Relaxed structures: F-43m GaSb(110) on Fm-3m BaF2(110)

1 cell of GaSb(110) on 1 of BaF2(110), with [1-10] along [1-10]; the film is strained by +0.7% and +0.7% in the plane and −0.4% along its normal. The learned potential PET-MAD placed the film on the substrate, for up to three pairs of terminations. DFT then relaxed up to 6 Å on each side of the interface, with the rest of the substrate held and the rest of the film rigid, and the same atoms of each slab alone.

The interface (9 Ba, 18 F, 11 Ga and 11 Sb atoms), relaxed in r2SCAN+rVV10:
49
Lattice="4.3524 0 0 0 6.1552 0 0 0 56" pbc="T T F"
F 2.177 4.73 7.146
Ba 4.351 0 7.234
F 2.176 1.424 7.157
Ba 2.174 3.079 9.212
F 0 1.529 9.291
F 4.351 4.629 9.29
Ba 4.351 0.001 11.486
F 2.175 1.545 11.454
F 2.177 4.61 11.454
F 0 1.539 13.652
Ba 2.176 3.078 13.652
F 0 4.616 13.652
Ba 0 0 15.828
F 2.176 1.539 15.828
F 2.176 4.616 15.828
F 0 1.539 18.004
Ba 2.176 3.078 18.004
F 0 4.616 18.004
Ba 0 0.012 20.201
F 2.177 1.561 20.194
F 2.177 4.628 20.208
F 0.001 1.597 22.288
Ba 2.177 3.07 22.384
F 0.001 4.646 22.487
F 2.178 1.246 24.094
Ba 0.001 0.083 24.579
F 2.179 4.925 25.393
Sb 0.003 2.718 26.884
Ga 2.179 4.126 27.218
Ga 0.004 1.341 29.131
Sb 2.18 5.965 29.13
Sb 0.004 2.87 31.293
Ga 2.18 4.401 31.282
Ga 0.005 1.324 33.44
Sb 2.18 5.949 33.44
Sb 0.004 2.872 35.592
Ga 2.181 4.402 35.592
Ga 0.005 1.324 37.744
Sb 2.18 5.949 37.744
Sb 0.004 2.872 39.896
Ga 2.181 4.402 39.897
Ga 0.005 1.324 42.049
Sb 2.18 5.949 42.048
Sb 0.007 2.851 44.218
Ga 2.184 4.388 44.186
Sb 2.182 5.97 46.322
Ga 0.009 1.355 46.442
Ga 2.177 3.951 47.992
Sb 0.001 2.673 48.763

The strained slab of F-43m GaSb(110) alone (11 Ga and 11 Sb atoms), relaxed in r2SCAN+rVV10:
22
Lattice="4.3524 0 0 0 6.1552 0 0 0 35.84" pbc="T T F"
Sb 0.001 2.675 6.902
Ga 2.177 3.955 7.671
Ga 0.008 1.359 9.223
Sb 2.182 5.975 9.339
Sb 0.007 2.858 11.446
Ga 2.183 4.396 11.477
Ga 0.004 1.329 13.615
Sb 2.18 5.955 13.615
Sb 0.004 2.877 15.767
Ga 2.181 4.407 15.768
Ga 0.004 1.329 17.92
Sb 2.18 5.955 17.919
Sb 0.004 2.877 20.072
Ga 2.181 4.407 20.072
Ga 0.004 1.329 22.224
Sb 2.18 5.955 22.224
Sb 0.006 2.856 24.393
Ga 2.183 4.393 24.362
Sb 2.182 5.975 26.497
Ga 0.008 1.36 26.617
Ga 2.177 3.956 28.167
Sb 0.001 2.678 28.939
